Relaxed structures from a DFT study of the aqueous cleavage of the Y-O bond of YCl2(H2O)-OY(OH)2(H2O) (a cluster model of Y2O3) by OH⁻; 3 further explicit waters, hydrolysis

They can include metastable forms and fragments. Learned potentials proposed many of the starting structures.

The reactants' complex (2 Cl, 13 H, 9 O and 2 Y atoms, charge -1, singlet), relaxed in B3LYP-D4 in a continuum of water:
26
pbc="F F F"
O 2.556 -2.071 3.332
Y 1.362 -1.47 1.705
O 0.274 -3.016 0.627
O 2.238 -0.197 0.131
O -0.379 -0.208 2.255
Y -1.681 0.767 0.63
O -2.366 1.651 -1.28
Cl -2.178 2.881 2.171
Cl -3.926 -0.502 1.257
O -0.194 1.984 -2.663
O 1.027 -0.531 -2.299
O 0.419 1.728 0.019
O -1.08 -1.143 -0.651
H 3.104 -2.376 4.06
H -0.138 -3.808 0.998
H -1.113 1.894 -2.237
H 3.158 0.104 0.132
H -3.126 1.295 -1.761
H 0.726 0.366 -2.555
H -0.207 2.785 -3.205
H -0.488 0.104 3.164
H 1.564 -0.397 -1.474
H 0.382 1.983 -0.93
H 1.167 1.059 0.084
H -0.704 -1.944 -0.173
H -0.395 -0.939 -1.339

The products' complex (2 Cl, 13 H, 9 O and 2 Y atoms, charge -1, singlet), relaxed in B3LYP-D4 in a continuum of water:
26
pbc="F F F"
O 2.428 1.999 0.463
Y 1.85 0.015 1.08
O 1.859 -1.198 -0.734
O 3.081 -0.687 2.621
O -0.329 0.287 1.81
Y -1.901 -0.39 -1.48
O -1.699 1.352 -0.153
Cl -4.172 -1.234 -0.362
Cl -2.879 -0.122 -3.914
O 0.254 0.184 -2.299
O 0.426 2.697 -1.218
O -0.874 -2.149 -0.726
O -1.544 -2.14 1.829
H 2.87 2.671 0.999
H 2.593 -1.706 -1.105
H 3.717 -1.014 3.264
H 0.941 -0.352 -1.792
H 1.173 2.532 -0.581
H -2.478 1.85 0.135
H 0.432 1.128 -2.055
H -2.503 -1.996 1.793
H -0.379 2.341 -0.761
H -1.282 -2.222 0.856
H 0.098 -2.031 -0.721
H -0.885 0.765 1.108
H -0.796 -0.582 1.943
